Relaxed structures from a DFT study of Ag on Ti's site at the prismatic ⟨a⟩ edge dislocation in Ti (P63/mmc)

They can include metastable forms and reference structures, such as a clean host or a free molecule. Learned potentials proposed many of the starting structures, and made any amorphous part.

The defect in the dipole's cell (AgTi647), relaxed in PBEsol with the first 426 atoms held:
648
Lattice="39.0903 0 0 1.3669 30.2865 0 0 0 9.1859" pbc="T T T"
Ti 35.373 1.464 0.001
Ti 38.375 1.549 0.001
Ti 2.349 1.72 0.001
Ti 5.351 1.794 0.001
Ti 8.366 1.8 0.001
Ti 11.387 1.804 0.001
Ti 14.396 1.802 0.001
Ti 36.849 3.979 0.001
Ti 0.764 4.079 0.001
Ti 3.854 4.269 0.001
Ti 6.862 4.295 0.001
Ti 9.87 4.295 0.001
Ti 12.877 4.305 0.001
Ti 38.282 6.525 0.001
Ti 2.228 6.642 0.002
Ti 5.391 6.898 0.001
Ti 8.375 6.884 0.002
Ti 11.351 6.891 0.001
Ti 36.578 9 0.001
Ti 39.423 9.109 0.001
Ti 3.113 9.296 0.001
Ti 5.839 9.607 0.001
Ti 8.523 9.632 0
Ti 11.192 9.638 0.001
Ti 37.869 11.627 0.001
Ti 1.561 11.802 0.001
Ti 4.327 12.024 0.001
Ti 7.117 12.158 0
Ti 9.85 12.176 0
Ti 12.583 12.172 0
Ti 36.386 14.142 0.001
Ti 39.161 14.312 0.001
Ti 2.85 14.49 0
Ti 5.649 14.619 0
Ti 14.035 14.642 0
Ti 8.451 14.713 0
Ti 11.234 14.721 0
Ti 34.924 16.655 0.001
Ti 37.693 16.821 0.001
Ti 1.383 16.986 0.001
Ti 4.19 17.102 0
Ti 15.478 17.134 0
Ti 7.008 17.199 0
Ti 12.66 17.216 0
Ti 9.834 17.254 0
Ti 30.769 19.231 0.002
Ti 33.468 19.152 0.001
Ti 36.209 19.306 0.001
Ti 19.756 19.527 0.001
Ti 38.987 19.47 0.001
Ti 2.712 19.585 0
Ti 16.933 19.626 0.001
Ti 5.546 19.679 0
Ti 8.393 19.742 0
Ti 14.098 19.705 0
Ti 11.25 19.751 0
Ti 34.741 21.741 0.002
Ti 24.06 21.888 0.001
Ti 32.104 21.859 0
Ti 37.467 21.936 0.001
Ti 1.205 22.046 0.001
Ti 21.252 21.999 0.001
Ti 4.048 22.139 0
Ti 18.423 22.095 0.001
Ti 6.919 22.209 0
Ti 9.806 22.24 0
Ti 12.693 22.23 0
Ti 15.567 22.177 0
Ti 26.202 24.34 0.001
Ti 35.342 24.343 0.001
Ti 29.25 24.415 0.001
Ti 32.283 24.418 0.001
Ti 23.085 24.453 0.001
Ti 38.474 24.483 0.001
Ti 2.381 24.583 0.001
Ti 17.145 24.63 0.001
Ti 20.098 24.551 0.001
Ti 5.343 24.656 0.001
Ti 8.299 24.703 0.001
Ti 11.252 24.716 0.001
Ti 14.201 24.69 0
Ti 24.738 26.79 0.001
Ti 27.73 26.785 0.001
Ti 30.761 26.802 0.001
Ti 33.795 26.784 0.001
Ti 36.793 26.791 0.001
Ti 21.702 26.948 0.001
Ti 39.858 26.967 0.001
Ti 3.774 27.076 0.001
Ti 6.763 27.138 0.001
Ti 15.732 27.129 0.001
Ti 18.709 27.059 0.001
Ti 9.754 27.17 0.001
Ti 12.748 27.167 0.001
Ti 32.27 29.225 0.001
Ti 35.273 29.254 0.001
Ti 38.268 29.313 0.001
Ti 2.236 29.48 0.001
Ti 20.234 29.476 0.001
Ti 5.241 29.573 0.001
Ti 8.236 29.614 0.001
Ti 11.249 29.623 0.001
Ti 14.257 29.614 0.001
Ti 17.243 29.571 0.001
Ti 33.896 0.686 2.298
Ti 36.899 0.769 2.298
Ti 0.867 0.935 2.298
Ti 3.864 1.004 2.298
Ti 6.856 1.041 2.298
Ti 9.875 1.048 2.298
Ti 12.889 1.037 2.298
Ti 15.872 0.995 2.297
Ti 35.368 3.178 2.298
Ti 38.373 3.281 2.298
Ti 2.346 3.454 2.298
Ti 5.339 3.489 2.298
Ti 8.357 3.471 2.298
Ti 11.383 3.473 2.298
Ti 14.395 3.491 2.297
Ti 36.776 5.669 2.298
Ti 0.678 5.772 2.298
Ti 3.771 5.925 2.298
Ti 6.843 5.861 2.298
Ti 9.865 5.852 2.298
Ti 12.887 5.869 2.298
Ti 38.002 8.199 2.298
Ti 1.756 8.311 2.298
Ti 7.156 8.42 2.299
Ti 9.861 8.409 2.297
Ti 12.566 8.43 2.298
Ti 4.507 8.522 2.297
Ti 36.501 10.655 2.298
Ti 39.325 10.765 2.298
Ti 3.027 10.933 2.298
Ti 8.491 11.031 2.296
Ti 11.216 11.036 2.297
Ti 5.783 11.106 2.297
Ti 37.844 13.247 2.298
Ti 1.539 13.408 2.297
Ti 4.312 13.583 2.297
Ti 7.101 13.678 2.296
Ti 9.845 13.676 2.296
Ti 12.59 13.691 2.296
Ti 36.382 15.738 2.298
Ti 39.16 15.911 2.297
Ti 2.842 16.089 2.297
Ti 5.642 16.208 2.297
Ti 14.029 16.231 2.296
Ti 8.444 16.283 2.297
Ti 11.225 16.29 2.296
Ti 32.136 18.089 2.298
Ti 34.911 18.2 2.297
Ti 37.671 18.414 2.297
Ti 1.352 18.601 2.297
Ti 4.16 18.729 2.297
Ti 18.306 18.656 2.297
Ti 6.988 18.82 2.297
Ti 12.653 18.835 2.297
Ti 15.484 18.76 2.297
Ti 9.82 18.866 2.297
Ti 28.109 20.615 2.298
Ti 30.764 20.632 2.299
Ti 33.42 20.626 2.297
Ti 25.404 20.86 2.297
Ti 36.125 20.921 2.298
Ti 22.653 21.05 2.297
Ti 38.881 21.12 2.297
Ti 2.621 21.239 2.297
Ti 19.839 21.173 2.297
Ti 5.482 21.335 2.297
Ti 16.987 21.277 2.297
Ti 8.358 21.395 2.297
Ti 11.242 21.402 2.297
Ti 14.12 21.357 2.297
Ti 27.789 23.342 2.298
Ti 30.766 23.388 2.298
Ti 33.743 23.352 2.298
Ti 24.649 23.554 2.298
Ti 36.908 23.605 2.297
Ti 21.61 23.662 2.297
Ti 39.953 23.716 2.297
Ti 3.851 23.811 2.297
Ti 15.668 23.847 2.297
Ti 18.626 23.76 2.297
Ti 6.816 23.886 2.297
Ti 9.772 23.919 2.297
Ti 12.721 23.905 2.297
Ti 26.248 25.973 2.297
Ti 29.251 25.974 2.297
Ti 32.269 25.979 2.297
Ti 35.276 25.988 2.297
Ti 23.175 26.125 2.297
Ti 20.179 26.227 2.297
Ti 38.375 26.168 2.297
Ti 2.291 26.268 2.297
Ti 5.279 26.346 2.297
Ti 17.201 26.312 2.297
Ti 8.265 26.399 2.297
Ti 11.247 26.414 2.297
Ti 14.226 26.38 2.297
Ti 30.754 28.475 2.297
Ti 33.778 28.474 2.297
Ti 36.784 28.528 2.297
Ti 21.695 28.668 2.297
Ti 39.85 28.698 2.297
Ti 3.764 28.789 2.297
Ti 6.75 28.849 2.297
Ti 15.731 28.833 2.297
Ti 18.706 28.764 2.297
Ti 9.744 28.885 2.297
Ti 12.745 28.879 2.297
Ti 35.373 1.464 4.594
Ti 38.375 1.549 4.594
Ti 2.349 1.72 4.594
Ti 5.351 1.794 4.594
Ti 8.366 1.8 4.594
Ti 11.387 1.803 4.594
Ti 14.396 1.802 4.594
Ti 36.849 3.979 4.594
Ti 0.764 4.079 4.594
Ti 3.854 4.269 4.594
Ti 6.862 4.295 4.594
Ti 9.87 4.295 4.594
Ti 12.877 4.305 4.594
Ti 38.282 6.525 4.594
Ti 2.228 6.642 4.595
Ti 5.39 6.898 4.594
Ti 8.375 6.884 4.595
Ti 11.351 6.89 4.594
Ti 36.578 9 4.594
Ti 39.423 9.109 4.594
Ti 3.113 9.296 4.594
Ti 5.839 9.607 4.594
Ti 8.523 9.632 4.593
Ti 11.192 9.638 4.594
Ti 37.869 11.626 4.594
Ti 1.561 11.802 4.594
Ti 4.327 12.024 4.593
Ti 7.117 12.158 4.593
Ti 9.85 12.176 4.593
Ti 12.583 12.172 4.593
Ti 36.386 14.142 4.594
Ti 39.161 14.313 4.594
Ti 2.85 14.49 4.593
Ti 5.649 14.619 4.593
Ti 14.035 14.642 4.593
Ti 8.451 14.714 4.593
Ti 11.234 14.721 4.593
Ti 34.924 16.655 4.594
Ti 37.693 16.821 4.594
Ti 1.383 16.986 4.594
Ti 4.19 17.102 4.593
Ti 15.478 17.134 4.593
Ti 7.008 17.199 4.593
Ti 12.66 17.216 4.593
Ti 9.834 17.254 4.593
Ti 30.769 19.231 4.595
Ti 33.469 19.152 4.594
Ti 36.209 19.306 4.594
Ti 19.756 19.527 4.594
Ti 38.987 19.47 4.594
Ti 2.712 19.585 4.593
Ti 16.933 19.626 4.593
Ti 5.546 19.679 4.593
Ti 8.393 19.742 4.593
Ti 14.098 19.705 4.593
Ti 11.25 19.751 4.593
Ti 26.777 21.735 4.591
Ti 34.741 21.741 4.595
Ti 24.06 21.888 4.594
Ti 29.419 21.854 4.593
Ti 32.104 21.858 4.592
Ti 37.467 21.935 4.594
Ti 1.205 22.046 4.594
Ti 21.252 21.999 4.594
Ti 4.048 22.139 4.593
Ti 18.423 22.095 4.593
Ti 6.919 22.209 4.593
Ti 9.806 22.24 4.593
Ti 12.693 22.23 4.593
Ti 15.567 22.177 4.593
Ti 26.202 24.34 4.594
Ti 35.342 24.343 4.594
Ti 29.249 24.415 4.594
Ti 32.283 24.418 4.594
Ti 23.085 24.453 4.594
Ti 38.474 24.483 4.594
Ti 2.381 24.582 4.593
Ti 17.145 24.63 4.593
Ti 20.098 24.551 4.594
Ti 5.343 24.656 4.594
Ti 8.299 24.703 4.593
Ti 11.252 24.716 4.593
Ti 14.201 24.69 4.593
Ti 24.738 26.79 4.594
Ti 27.73 26.785 4.594
Ti 30.761 26.802 4.594
Ti 33.795 26.784 4.594
Ti 36.793 26.791 4.594
Ti 21.702 26.948 4.594
Ti 39.858 26.967 4.594
Ti 3.774 27.076 4.594
Ti 6.763 27.138 4.594
Ti 15.732 27.129 4.594
Ti 18.709 27.059 4.594
Ti 9.754 27.17 4.594
Ti 12.748 27.167 4.594
Ti 32.27 29.225 4.594
Ti 35.273 29.254 4.594
Ti 38.268 29.313 4.594
Ti 2.236 29.48 4.594
Ti 20.234 29.476 4.594
Ti 5.241 29.573 4.594
Ti 8.236 29.614 4.594
Ti 11.249 29.623 4.594
Ti 14.257 29.615 4.594
Ti 17.243 29.571 4.594
Ti 33.896 0.685 6.891
Ti 36.899 0.769 6.89
Ti 0.867 0.935 6.891
Ti 3.864 1.004 6.89
Ti 6.856 1.041 6.891
Ti 9.875 1.048 6.891
Ti 12.889 1.037 6.89
Ti 15.872 0.995 6.89
Ti 35.368 3.178 6.891
Ti 38.373 3.281 6.891
Ti 2.346 3.454 6.891
Ti 5.339 3.489 6.891
Ti 8.357 3.471 6.891
Ti 11.383 3.473 6.891
Ti 14.395 3.491 6.89
Ti 36.776 5.669 6.891
Ti 0.678 5.773 6.891
Ti 3.771 5.925 6.891
Ti 6.843 5.861 6.89
Ti 9.865 5.852 6.891
Ti 12.887 5.869 6.891
Ti 38.002 8.199 6.891
Ti 1.756 8.311 6.891
Ti 7.156 8.42 6.893
Ti 9.861 8.409 6.89
Ti 12.566 8.43 6.89
Ti 4.507 8.522 6.89
Ti 36.501 10.655 6.891
Ti 39.325 10.765 6.891
Ti 3.027 10.933 6.891
Ti 8.491 11.031 6.889
Ti 11.216 11.037 6.89
Ti 5.783 11.106 6.89
Ti 37.844 13.247 6.891
Ti 1.539 13.408 6.89
Ti 4.312 13.583 6.89
Ti 7.101 13.678 6.889
Ti 9.845 13.676 6.89
Ti 12.59 13.691 6.889
Ti 36.382 15.738 6.891
Ti 39.16 15.911 6.89
Ti 2.842 16.089 6.89
Ti 5.642 16.209 6.89
Ti 14.029 16.231 6.89
Ti 8.444 16.283 6.89
Ti 11.226 16.29 6.89
Ti 32.136 18.089 6.891
Ti 34.912 18.2 6.89
Ti 37.67 18.414 6.89
Ti 1.352 18.601 6.89
Ti 4.16 18.729 6.89
Ti 18.306 18.656 6.89
Ti 6.988 18.82 6.89
Ti 12.653 18.835 6.89
Ti 15.484 18.76 6.89
Ti 9.82 18.866 6.89
Ti 28.108 20.614 6.891
Ti 30.764 20.632 6.891
Ti 33.42 20.626 6.89
Ti 25.404 20.861 6.89
Ti 36.125 20.92 6.891
Ti 22.653 21.05 6.89
Ti 38.881 21.12 6.891
Ti 2.621 21.239 6.89
Ti 19.839 21.173 6.89
Ti 5.482 21.335 6.89
Ti 16.987 21.277 6.89
Ti 8.358 21.395 6.89
Ti 11.242 21.402 6.89
Ti 14.12 21.357 6.89
Ti 27.79 23.342 6.891
Ti 30.766 23.387 6.891
Ti 33.743 23.352 6.891
Ti 24.649 23.554 6.891
Ti 36.907 23.605 6.89
Ti 21.61 23.662 6.89
Ti 39.953 23.716 6.89
Ti 3.851 23.811 6.89
Ti 15.668 23.847 6.89
Ti 18.626 23.76 6.89
Ti 6.816 23.886 6.89
Ti 9.772 23.919 6.89
Ti 12.721 23.905 6.89
Ti 26.248 25.973 6.89
Ti 29.251 25.974 6.89
Ti 32.269 25.979 6.89
Ti 35.276 25.987 6.89
Ti 23.175 26.124 6.89
Ti 20.179 26.227 6.89
Ti 38.375 26.168 6.89
Ti 2.291 26.268 6.89
Ti 5.279 26.346 6.89
Ti 17.201 26.312 6.89
Ti 8.265 26.399 6.89
Ti 11.247 26.414 6.89
Ti 14.226 26.38 6.89
Ti 30.754 28.475 6.89
Ti 33.778 28.474 6.89
Ti 36.784 28.528 6.89
Ti 21.695 28.668 6.89
Ti 39.85 28.698 6.89
Ti 3.764 28.789 6.89
Ti 6.75 28.849 6.89
Ti 15.731 28.832 6.89
Ti 18.706 28.764 6.89
Ti 9.744 28.885 6.89
Ti 12.745 28.879 6.89
Ti 26.777 21.735 9.185
Ti 29.419 21.854 9.185
Ti 26.386 1.414 0.001
Ti 29.383 1.393 0.001
Ti 32.385 1.412 0.001
Ti 23.415 1.474 0.001
Ti 20.428 1.575 0.001
Ti 17.387 1.732 0.001
Ti 24.913 3.933 0.001
Ti 27.894 3.877 0.001
Ti 30.862 3.87 0.001
Ti 33.857 3.911 0.002
Ti 21.936 4.012 0.001
Ti 18.958 4.113 0.001
Ti 15.883 4.291 0.001
Ti 23.52 6.443 0
Ti 26.386 6.37 0.001
Ti 29.348 6.382 0.001
Ti 32.328 6.38 0.001
Ti 35.3 6.435 0.001
Ti 20.545 6.588 0.001
Ti 17.489 6.69 0.001
Ti 14.336 6.916 0.001
Ti 27.953 8.947 0.002
Ti 30.822 8.877 0.001
Ti 33.703 8.912 0.001
Ag 25.071 8.96 0.002
Ti 22.216 9.116 0.001
Ti 19.388 9.166 0.001
Ti 16.612 9.344 0.001
Ti 13.878 9.625 0.001
Ti 29.38 11.424 0.001
Ti 32.227 11.435 0.001
Ti 26.586 11.451 0.001
Ti 35.056 11.507 0.001
Ti 23.696 11.561 0.002
Ti 20.932 11.705 0.001
Ti 18.14 11.869 0.001
Ti 15.371 12.056 0.001
Ti 27.991 14.01 0.001
Ti 30.793 13.968 0.001
Ti 33.586 14.032 0.001
Ti 25.188 14.074 0.002
Ti 22.4 14.238 0.001
Ti 19.615 14.382 0.001
Ti 16.834 14.532 0.001
Ti 26.634 16.619 0.002
Ti 29.408 16.561 0.002
Ti 32.143 16.575 0.002
Ti 23.857 16.755 0.001
Ti 21.084 16.9 0.001
Ti 18.287 17.035 0.001
Ti 28.066 19.146 0.002
Ti 25.329 19.258 0.001
Ti 22.558 19.405 0.001
Ti 29.246 29.225 0.001
Ti 23.262 29.319 0.001
Ti 26.247 29.256 0.001
Ti 24.876 0.679 2.301
Ti 27.875 0.651 2.296
Ti 30.892 0.657 2.297
Ti 21.884 0.761 2.296
Ti 18.855 0.921 2.296
Ti 26.39 3.116 2.294
Ti 29.375 3.107 2.302
Ti 32.372 3.128 2.297
Ti 23.4 3.173 2.295
Ti 20.416 3.293 2.302
Ti 17.381 3.457 2.296
Ti 24.948 5.594 2.331
Ti 27.891 5.576 2.296
Ti 30.843 5.572 2.29
Ti 33.809 5.605 2.297
Ti 22.01 5.694 2.299
Ti 19.034 5.8 2.287
Ti 15.956 5.939 2.298
Ti 29.369 8.047 2.298
Ti 23.634 8.142 2.309
Ti 26.49 8.076 2.309
Ti 32.262 8.056 2.301
Ti 35.147 8.111 2.297
Ti 20.8 8.242 2.296
Ti 17.966 8.351 2.301
Ti 15.216 8.544 2.295
Ti 30.816 10.538 2.294
Ti 25.106 10.614 2.316
Ti 27.97 10.562 2.328
Ti 33.663 10.571 2.296
Ti 22.26 10.722 2.328
Ti 19.459 10.826 2.291
Ti 16.679 10.976 2.296
Ti 13.924 11.124 2.297
Ti 29.381 13.047 2.297
Ti 26.549 13.095 2.294
Ti 32.214 13.052 2.301
Ti 35.034 13.135 2.297
Ti 23.735 13.195 2.296
Ti 20.932 13.333 2.295
Ti 18.155 13.469 2.3
Ti 15.38 13.615 2.296
Ti 30.784 15.544 2.296
Ti 27.979 15.59 2.301
Ti 33.585 15.617 2.297
Ti 25.184 15.688 2.29
Ti 22.399 15.835 2.302
Ti 19.618 15.994 2.295
Ti 16.834 16.132 2.296
Ti 29.408 18.082 2.297
Ti 26.638 18.163 2.297
Ti 23.876 18.344 2.298
Ti 21.103 18.516 2.296
Ti 24.735 28.513 2.297
Ti 27.735 28.468 2.297
Ti 26.398 1.413 4.594
Ti 29.384 1.387 4.594
Ti 32.383 1.412 4.594
Ti 23.405 1.474 4.594
Ti 20.425 1.57 4.594
Ti 17.391 1.732 4.594
Ti 24.914 3.907 4.594
Ti 27.878 3.884 4.594
Ti 30.873 3.874 4.594
Ti 33.862 3.909 4.594
Ti 21.952 4.016 4.594
Ti 18.946 4.123 4.594
Ti 15.878 4.288 4.594
Ti 26.438 6.415 4.594
Ti 29.385 6.359 4.594
Ti 32.328 6.372 4.594
Ti 35.299 6.436 4.594
Ti 23.47 6.491 4.594
Ti 20.498 6.57 4.594
Ti 17.493 6.681 4.594
Ti 14.335 6.918 4.594
Ti 27.93 8.882 4.594
Ti 30.814 8.884 4.594
Ti 33.709 8.913 4.594
Ti 22.225 9.047 4.594
Ti 25.071 8.959 4.594
Ti 19.395 9.183 4.594
Ti 16.605 9.341 4.594
Ti 13.877 9.624 4.594
Ti 29.406 11.429 4.594
Ti 32.232 11.427 4.594
Ti 26.545 11.482 4.595
Ti 35.056 11.508 4.594
Ti 23.741 11.58 4.594
Ti 20.906 11.717 4.594
Ti 18.136 11.861 4.594
Ti 15.371 12.057 4.593
Ti 27.991 13.999 4.594
Ti 30.791 13.979 4.594
Ti 33.59 14.034 4.594
Ti 25.189 14.112 4.595
Ti 22.399 14.22 4.595
Ti 19.619 14.393 4.594
Ti 16.831 14.534 4.593
Ti 26.628 16.623 4.595
Ti 29.411 16.566 4.594
Ti 32.144 16.574 4.595
Ti 23.864 16.754 4.594
Ti 21.081 16.903 4.594
Ti 18.287 17.034 4.594
Ti 28.066 19.146 4.595
Ti 25.329 19.261 4.594
Ti 22.557 19.404 4.594
Ti 29.245 29.225 4.594
Ti 23.264 29.319 4.594
Ti 26.247 29.252 4.594
Ti 24.876 0.679 6.886
Ti 27.875 0.651 6.892
Ti 30.892 0.657 6.891
Ti 21.883 0.761 6.892
Ti 18.855 0.921 6.892
Ti 26.39 3.116 6.894
Ti 29.375 3.107 6.886
Ti 32.372 3.128 6.892
Ti 23.4 3.173 6.894
Ti 20.416 3.293 6.885
Ti 17.381 3.457 6.891
Ti 24.949 5.593 6.858
Ti 27.892 5.576 6.892
Ti 30.843 5.572 6.898
Ti 33.808 5.605 6.891
Ti 22.009 5.693 6.889
Ti 19.034 5.8 6.901
Ti 15.956 5.939 6.889
Ti 29.369 8.047 6.891
Ti 23.634 8.141 6.88
Ti 26.49 8.076 6.88
Ti 32.262 8.056 6.887
Ti 35.147 8.111 6.892
Ti 20.8 8.241 6.891
Ti 17.966 8.351 6.886
Ti 15.216 8.544 6.893
Ti 30.815 10.538 6.894
Ti 25.104 10.613 6.873
Ti 27.971 10.562 6.86
Ti 33.663 10.571 6.892
Ti 22.26 10.723 6.859
Ti 19.459 10.826 6.895
Ti 16.679 10.976 6.89
Ti 13.924 11.124 6.89
Ti 29.381 13.047 6.891
Ti 26.549 13.095 6.894
Ti 32.213 13.052 6.887
Ti 35.034 13.135 6.891
Ti 23.735 13.194 6.892
Ti 20.932 13.334 6.892
Ti 18.155 13.469 6.886
Ti 15.38 13.615 6.89
Ti 30.784 15.544 6.892
Ti 27.979 15.59 6.887
Ti 33.585 15.617 6.891
Ti 25.184 15.688 6.898
Ti 22.399 15.835 6.886
Ti 19.618 15.994 6.892
Ti 16.834 16.132 6.89
Ti 29.408 18.081 6.892
Ti 26.638 18.163 6.892
Ti 23.876 18.344 6.89
Ti 21.103 18.516 6.891
Ti 24.735 28.513 6.891
Ti 27.735 28.467 6.891

The defect in the perfect supercell (AgTi255), relaxed in PBEsol with the first 38 atoms held:
256
Lattice="23.2114 0 0 11.6057 20.1017 0 0 0 9.1859" pbc="T T T"
Ti 11.606 1.675 0
Ti 11.606 6.701 0
Ti 10.155 9.213 0
Ti 13.056 9.213 0
Ti 17.409 11.726 0
Ti 29.014 11.726 0
Ti 21.761 14.239 0
Ti 24.662 14.239 0
Ti 23.212 16.751 0
Ti 11.606 3.35 2.297
Ti 11.606 8.376 2.297
Ti 7.254 10.888 2.297
Ti 15.958 10.888 2.297
Ti 20.31 13.401 2.297
Ti 23.212 13.401 2.297
Ti 26.113 13.401 2.297
Ti 21.761 15.914 2.297
Ti 24.662 15.914 2.297
Ti 23.212 18.427 2.297
Ti 11.606 1.675 4.593
Ti 11.606 6.701 4.593
Ti 10.155 9.213 4.593
Ti 13.056 9.213 4.593
Ti 17.409 11.726 4.593
Ti 29.014 11.726 4.593
Ti 21.761 14.239 4.593
Ti 24.662 14.239 4.593
Ti 23.212 16.751 4.593
Ti 11.606 3.35 6.889
Ti 11.606 8.376 6.889
Ti 7.254 10.888 6.889
Ti 15.958 10.888 6.889
Ti 20.31 13.401 6.889
Ti 23.212 13.401 6.889
Ti 26.113 13.401 6.889
Ti 21.761 15.914 6.889
Ti 24.662 15.914 6.889
Ti 23.212 18.427 6.889
Ti 2.906 1.725 0.002
Ti 5.801 1.677 0
Ti 8.699 1.674 0
Ti 14.514 1.675 0
Ti 17.412 1.677 0
Ti 20.306 1.724 -0.001
Ag 23.211 1.675 0
Ti 4.357 4.19 0
Ti 7.257 4.192 0
Ti 10.158 4.187 0
Ti 13.056 4.187 0
Ti 15.957 4.193 0
Ti 18.858 4.19 0
Ti 21.718 4.169 0.002
Ti 24.708 4.168 0.001
Ti 5.808 6.701 0
Ti 8.706 6.701 0
Ti 14.507 6.702 0
Ti 17.405 6.701 0
Ti 20.311 6.698 0.001
Ti 23.212 6.668 0
Ti 26.114 6.698 0
Ti 7.254 9.216 0
Ti 15.959 9.216 0
Ti 18.864 9.21 0
Ti 21.762 9.204 0
Ti 24.663 9.204 0
Ti 27.56 9.209 0
Ti 8.704 11.726 0
Ti 11.607 11.725 0
Ti 14.51 11.725 0
Ti 20.312 11.726 0
Ti 23.212 11.723 0
Ti 26.113 11.726 0
Ti 10.159 14.235 0
Ti 13.056 14.235 0
Ti 15.958 14.245 0
Ti 18.86 14.24 0
Ti 27.565 14.241 0
Ti 30.468 14.245 0
Ti 11.608 16.748 0
Ti 14.506 16.753 0
Ti 17.401 16.757 0
Ti 20.308 16.753 0
Ti 26.117 16.753 0
Ti 29.025 16.757 0
Ti 31.92 16.753 0
Ti 13.018 19.236 0.002
Ti 15.93 19.282 0
Ti 18.852 19.269 0
Ti 21.761 19.264 0
Ti 24.666 19.264 0
Ti 27.575 19.27 0
Ti 30.496 19.282 -0.001
Ti 1.447 0.838 2.312
Ti 4.344 0.841 2.296
Ti 7.249 0.837 2.299
Ti 10.153 0.837 2.296
Ti 13.056 0.837 2.296
Ti 15.961 0.837 2.3
Ti 18.865 0.842 2.296
Ti 21.762 0.837 2.312
Ti 23.212 3.345 2.312
Ti 2.924 3.364 2.323
Ti 5.815 3.353 2.296
Ti 8.707 3.35 2.296
Ti 14.504 3.351 2.295
Ti 17.395 3.354 2.296
Ti 20.286 3.363 2.323
Ti 4.361 5.872 2.296
Ti 7.256 5.864 2.299
Ti 10.155 5.863 2.296
Ti 13.055 5.862 2.296
Ti 15.954 5.865 2.299
Ti 18.849 5.871 2.296
Ti 21.759 5.855 2.296
Ti 24.662 5.854 2.296
Ti 5.804 8.378 2.296
Ti 8.704 8.375 2.296
Ti 14.506 8.376 2.296
Ti 17.406 8.378 2.295
Ti 20.31 8.372 2.3
Ti 23.21 8.364 2.291
Ti 26.11 8.371 2.299
Ti 10.154 10.887 2.296
Ti 13.056 10.887 2.296
Ti 18.859 10.887 2.296
Ti 21.761 10.884 2.296
Ti 24.66 10.884 2.296
Ti 27.562 10.887 2.296
Ti 8.703 13.398 2.295
Ti 11.605 13.396 2.299
Ti 14.508 13.397 2.295
Ti 17.408 13.401 2.296
Ti 29.014 13.401 2.296
Ti 10.151 15.899 2.296
Ti 13.059 15.9 2.296
Ti 15.955 15.916 2.3
Ti 18.856 15.916 2.296
Ti 27.567 15.916 2.296
Ti 30.466 15.916 2.299
Ti 11.605 18.398 2.323
Ti 14.5 18.429 2.296
Ti 17.398 18.431 2.291
Ti 20.305 18.427 2.296
Ti 26.117 18.427 2.296
Ti 29.024 18.431 2.29
Ti 31.923 18.428 2.295
Ti 2.891 1.665 4.593
Ti 5.793 1.681 4.593
Ti 8.703 1.676 4.593
Ti 14.51 1.677 4.593
Ti 17.421 1.681 4.593
Ti 20.322 1.666 4.593
Ti 23.213 1.675 4.595
Ti 4.372 4.199 4.593
Ti 7.262 4.188 4.593
Ti 10.158 4.188 4.593
Ti 13.057 4.188 4.593
Ti 15.952 4.188 4.593
Ti 18.843 4.199 4.594
Ti 21.777 4.184 4.594
Ti 24.649 4.184 4.593
Ti 5.807 6.708 4.593
Ti 8.708 6.703 4.593
Ti 14.504 6.703 4.593
Ti 17.406 6.708 4.593
Ti 20.312 6.689 4.593
Ti 23.213 6.703 4.594
Ti 26.113 6.688 4.593
Ti 7.255 9.215 4.593
Ti 15.958 9.214 4.593
Ti 18.86 9.212 4.593
Ti 21.766 9.21 4.593
Ti 24.658 9.21 4.593
Ti 27.564 9.212 4.593
Ti 8.705 11.726 4.593
Ti 11.607 11.722 4.593
Ti 14.509 11.725 4.593
Ti 20.311 11.724 4.593
Ti 23.212 11.727 4.593
Ti 26.113 11.725 4.593
Ti 10.153 14.233 4.593
Ti 13.062 14.232 4.593
Ti 15.958 14.24 4.593
Ti 18.859 14.241 4.593
Ti 27.567 14.241 4.593
Ti 30.468 14.24 4.593
Ti 11.607 16.73 4.593
Ti 14.498 16.759 4.593
Ti 17.409 16.757 4.593
Ti 20.311 16.751 4.593
Ti 26.114 16.752 4.593
Ti 29.017 16.759 4.593
Ti 31.928 16.758 4.593
Ti 13.062 19.279 4.593
Ti 15.96 19.264 4.593
Ti 18.855 19.262 4.593
Ti 21.76 19.265 4.593
Ti 24.667 19.265 4.593
Ti 27.572 19.262 4.593
Ti 30.466 19.264 4.593
Ti 33.365 19.278 4.592
Ti 1.448 0.838 6.875
Ti 4.343 0.842 6.89
Ti 7.248 0.837 6.887
Ti 10.153 0.837 6.89
Ti 13.057 0.837 6.89
Ti 15.961 0.838 6.887
Ti 18.865 0.842 6.89
Ti 21.762 0.838 6.874
Ti 23.211 3.347 6.875
Ti 2.924 3.363 6.862
Ti 5.816 3.353 6.89
Ti 8.707 3.35 6.891
Ti 14.504 3.35 6.891
Ti 17.395 3.353 6.891
Ti 20.288 3.363 6.864
Ti 4.361 5.872 6.89
Ti 7.256 5.864 6.888
Ti 10.155 5.863 6.89
Ti 13.055 5.863 6.89
Ti 15.954 5.865 6.887
Ti 18.849 5.872 6.891
Ti 21.759 5.854 6.891
Ti 24.662 5.854 6.89
Ti 5.804 8.378 6.891
Ti 8.704 8.375 6.89
Ti 14.506 8.376 6.89
Ti 17.406 8.378 6.891
Ti 20.311 8.371 6.887
Ti 23.21 8.365 6.895
Ti 26.11 8.371 6.887
Ti 10.154 10.887 6.89
Ti 13.057 10.887 6.89
Ti 18.859 10.887 6.89
Ti 21.761 10.884 6.89
Ti 24.66 10.884 6.89
Ti 27.562 10.887 6.89
Ti 8.703 13.398 6.89
Ti 11.605 13.396 6.887
Ti 14.508 13.397 6.891
Ti 17.408 13.401 6.89
Ti 29.014 13.401 6.89
Ti 10.151 15.9 6.891
Ti 13.059 15.899 6.89
Ti 15.955 15.916 6.887
Ti 18.856 15.916 6.89
Ti 27.567 15.917 6.89
Ti 30.466 15.916 6.886
Ti 11.606 18.4 6.862
Ti 14.498 18.429 6.891
Ti 17.399 18.431 6.895
Ti 20.305 18.427 6.89
Ti 26.117 18.427 6.89
Ti 29.024 18.432 6.895
Ti 31.923 18.428 6.889
Ti 33.408 19.235 9.185
